Relaxed crystal structures

Cr2(CN2)3 (C2/m), relaxed in r2SCAN:
{"group": "C2/m", "cell": {"a": 5.43, "b": 9.564, "c": 5.02, "beta": 110.91}, "sites": [["Cr", "4g", 0, 0.3369, 0], ["C", "2d", 0.5, 0, 0.5], ["C", "4h", 0, 0.1864, 0.5], ["N", "4i", 0.4557, 0, 0.2444], ["N", "8j", 0.8916, 0.1899, 0.241]]}

Li3(CN2)(N3) (Cmcm), relaxed in r2SCAN:
{"group": "Cmcm", "cell": {"a": 3.515, "b": 12.516, "c": 9.289}, "sites": [["Li", "4a", 0, 0, 0], ["Li", "8f", 0, 0.6819, -0.0159], ["C", "4c", 0, 0.8221, 0.25], ["N", "8f", 0, 0.8223, 0.1174], ["N", "4c", 0, 0.5595, 0.25], ["N", "8f", 0, 0.5585, 0.1244]]}

FeCN2 (P63/mmc), relaxed in r2SCAN:
{"group": "P6_3/mmc", "cell": {"a": 3.141, "c": 9.554}, "sites": [["Fe", "2a", 0, 0, 0], ["C", "2c", "1/3", "2/3", 0.25], ["N", "4f", "1/3", "2/3", 0.1215]]}

ZnCN2 (P63/mmc), relaxed in r2SCAN:
{"group": "P6_3/mmc", "cell": {"a": 3.238, "c": 9.343}, "sites": [["Zn", "2a", 0, 0, 0], ["C", "2c", "1/3", "2/3", 0.25], ["N", "4f", "1/3", "2/3", 0.1188]]}

MnCN2 (P63/mmc), relaxed in r2SCAN:
{"group": "P6_3/mmc", "cell": {"a": 3.314, "c": 9.529}, "sites": [["Mn", "2a", 0, 0, 0], ["C", "2c", "1/3", "2/3", 0.25], ["N", "4f", "1/3", "2/3", 0.121]]}

MnCN2 (P63/mmc), relaxed in HSE06:
{"group": "P6_3/mmc", "cell": {"a": 3.36, "c": 9.513}, "sites": [["Mn", "2a", 0, 0, 0], ["C", "2c", "1/3", "2/3", 0.25], ["N", "4f", "1/3", "2/3", 0.1215]]}

MnCN2 (R-3m), relaxed in HSE06:
{"group": "R-3m", "cell": {"a": 3.367, "c": 14.258}, "sites": [["Mn", "3b", 0, 0, 0.5], ["C", "3a", 0, 0, 0], ["N", "6c", 0, 0, 0.0858]]}

MnCN2 (I-42d), relaxed in r2SCAN:
{"group": "I-42d", "cell": {"a": 8.788, "c": 5.702}, "sites": [["Mn", "8d", 0.9587, 0.25, 0.125], ["C", "8d", 0.4345, 0.25, 0.125], ["N", "16e", 0.068, 0.192, 0.8203]]}

MnCN2 (P63/mmc), relaxed in r2SCAN:
{"group": "P6_3/mmc", "cell": {"a": 3.319, "c": 19.048}, "sites": [["Mn", "4f", "1/3", "2/3", 0.125], ["C", "2a", 0, 0, 0], ["C", "2d", "1/3", "2/3", 0.75], ["N", "4e", 0, 0, 0.0645], ["N", "4f", "1/3", "2/3", 0.6855]]}
